Relaxed structures: Fm-3m Pt(111) on Pm-3n V3Sb(110)

10 cells of Pt(111) on 2 of V3Sb(110), with [1-21] along [001]; the film is strained by +1.6% and −0.4% in the plane and −0.7% along its normal. The learned potential PET-MAD placed the film on the substrate, for up to three pairs of terminations. DFT then relaxed up to 6 Å on each side of the interface, with the rest of the substrate held and the rest of the film rigid, and the same atoms of each slab alone.

The interface (Pt60Sb16V48), relaxed in r2SCAN+rVV10:
124
Lattice="4.8986 0 0 0 13.8553 0 0 0 40.32" pbc="T T F"
Sb 0 0.012 7.226
Sb 2.449 3.448 7.231
Sb 0 6.94 7.226
Sb 2.449 10.376 7.231
V 4.897 4.29 8.138
V 2.447 6.103 8.141
V 4.897 11.217 8.138
V 2.447 13.031 8.141
V 1.224 1.73 9.023
V 3.676 1.73 9.023
V 1.224 8.658 9.023
V 3.676 8.657 9.023
V 2.448 4.378 9.803
V 4.897 6.014 9.8
V 2.448 11.306 9.803
V 4.897 12.942 9.8
Sb 0 3.466 10.718
Sb 2.449 6.926 10.719
Sb 0 10.393 10.718
Sb 2.449 13.853 10.719
V 0 0.877 11.554
V 2.449 2.588 11.554
V 0 7.805 11.554
V 2.449 9.516 11.554
V 1.225 5.196 12.423
V 3.674 5.196 12.423
V 1.225 12.123 12.423
V 3.674 12.123 12.423
V 2.449 0.866 13.289
V 0 2.598 13.289
V 2.449 7.794 13.289
V 0 9.526 13.289
Sb 0 0 14.155
Sb 2.449 3.464 14.155
Sb 0 6.928 14.155
Sb 2.449 10.392 14.155
V 0.001 4.352 15.001
V 2.449 6.057 15.022
V 0 11.262 15.022
V 2.45 12.967 15.001
V 1.227 1.73 15.883
V 3.676 1.734 15.883
V 1.221 8.661 15.904
V 3.67 8.658 15.904
V 2.454 4.352 16.74
V 0.004 12.967 16.74
V 4.895 6.095 16.758
V 2.445 11.224 16.758
Sb 0.008 3.531 17.572
Sb 2.445 6.916 17.622
Sb 4.895 10.403 17.622
Sb 2.457 13.787 17.572
V 0.013 0.934 18.382
V 2.462 2.529 18.382
V 4.888 7.842 18.493
V 2.438 9.477 18.493
V 3.688 5.223 19.449
V 1.223 5.258 19.447
V 1.238 12.095 19.449
V 3.672 12.06 19.447
V 2.446 0.783 20.13
V 4.896 2.679 20.131
V 2.375 7.724 20.272
V 4.824 9.595 20.273
Pt 4.825 0.159 20.776
Pt 2.377 3.304 20.776
Pt 4.798 7.148 20.956
Pt 2.349 10.17 20.956
Pt 0.112 4.601 21.753
Pt 2.551 5.778 21.828
Pt 0.101 11.54 21.829
Pt 2.561 12.717 21.753
Pt 1.692 1.223 22.465
Pt 4.142 2.24 22.466
Pt 1.617 8.093 22.842
Pt 4.066 9.225 22.842
Pt 1.151 5.595 24.127
Pt 3.714 6.923 24.061
Pt 1.263 10.395 24.062
Pt 3.598 11.724 24.128
Pt 3.523 4.158 24.172
Pt 1.071 13.16 24.173
Pt 3.552 0.608 24.32
Pt 1.105 2.856 24.319
Pt 2.606 7.998 26.284
Pt 0.158 9.312 26.283
Pt 0.293 1.034 26.366
Pt 2.742 2.423 26.366
Pt 2.638 5.293 26.417
Pt 0.182 6.675 26.382
Pt 2.633 10.635 26.382
Pt 0.19 12.018 26.417
Pt 0.193 3.91 26.477
Pt 2.643 13.4 26.476
Pt 1.793 1.035 28.641
Pt 4.242 2.42 28.641
Pt 1.793 3.806 28.641
Pt 4.242 5.191 28.641
Pt 1.793 6.577 28.641
Pt 4.242 7.962 28.641
Pt 1.793 9.348 28.641
Pt 4.242 10.733 28.641
Pt 1.793 12.119 28.641
Pt 4.242 13.505 28.641
Pt 3.42 1.035 30.872
Pt 0.97 2.42 30.872
Pt 3.42 3.806 30.872
Pt 0.97 5.191 30.872
Pt 3.42 6.577 30.872
Pt 0.97 7.963 30.872
Pt 3.42 9.348 30.872
Pt 0.97 10.733 30.872
Pt 3.42 12.119 30.872
Pt 0.97 13.505 30.872
Pt 0.148 1.038 33.144
Pt 2.597 2.423 33.144
Pt 0.148 3.809 33.144
Pt 2.597 5.194 33.144
Pt 0.148 6.58 33.144
Pt 2.597 7.965 33.144
Pt 0.148 9.351 33.144
Pt 2.597 10.736 33.144
Pt 0.148 12.122 33.144
Pt 2.597 13.507 33.144

The strained slab of Fm-3m Pt(111) alone (Pt60), relaxed in r2SCAN+rVV10:
60
Lattice="4.8986 0 0 0 13.8553 0 0 0 25.6" pbc="T T F"
Pt 1.821 1.04 7.219
Pt 4.27 2.425 7.219
Pt 1.821 3.811 7.219
Pt 4.27 5.196 7.219
Pt 1.821 6.582 7.219
Pt 4.27 7.968 7.219
Pt 1.821 9.352 7.219
Pt 4.27 10.738 7.218
Pt 1.821 12.124 7.219
Pt 4.271 13.509 7.219
Pt 3.438 1.033 9.476
Pt 0.989 2.419 9.476
Pt 3.438 3.805 9.476
Pt 0.988 5.19 9.476
Pt 3.437 6.576 9.475
Pt 0.988 7.961 9.476
Pt 3.438 9.347 9.476
Pt 0.988 10.732 9.475
Pt 3.437 12.118 9.476
Pt 0.988 13.503 9.476
Pt 0.169 1.029 11.698
Pt 2.618 2.414 11.698
Pt 0.169 3.8 11.698
Pt 2.618 5.186 11.697
Pt 0.168 6.571 11.698
Pt 2.618 7.957 11.698
Pt 0.169 9.342 11.698
Pt 2.618 10.728 11.698
Pt 0.168 12.113 11.697
Pt 2.618 13.499 11.698
Pt 1.793 1.027 13.916
Pt 4.242 2.412 13.916
Pt 1.793 3.798 13.916
Pt 4.242 5.183 13.916
Pt 1.793 6.569 13.916
Pt 4.242 7.954 13.916
Pt 1.793 9.34 13.916
Pt 4.242 10.726 13.916
Pt 1.793 12.111 13.916
Pt 4.242 13.497 13.916
Pt 3.42 1.027 16.147
Pt 0.971 2.412 16.147
Pt 3.42 3.798 16.147
Pt 0.971 5.184 16.147
Pt 3.42 6.569 16.147
Pt 0.971 7.955 16.147
Pt 3.42 9.34 16.147
Pt 0.971 10.726 16.147
Pt 3.42 12.111 16.147
Pt 0.971 13.497 16.147
Pt 0.148 1.03 18.419
Pt 2.597 2.415 18.419
Pt 0.148 3.801 18.419
Pt 2.597 5.186 18.419
Pt 0.148 6.572 18.419
Pt 2.597 7.957 18.419
Pt 0.148 9.343 18.419
Pt 2.597 10.729 18.419
Pt 0.148 12.114 18.419
Pt 2.597 13.499 18.419
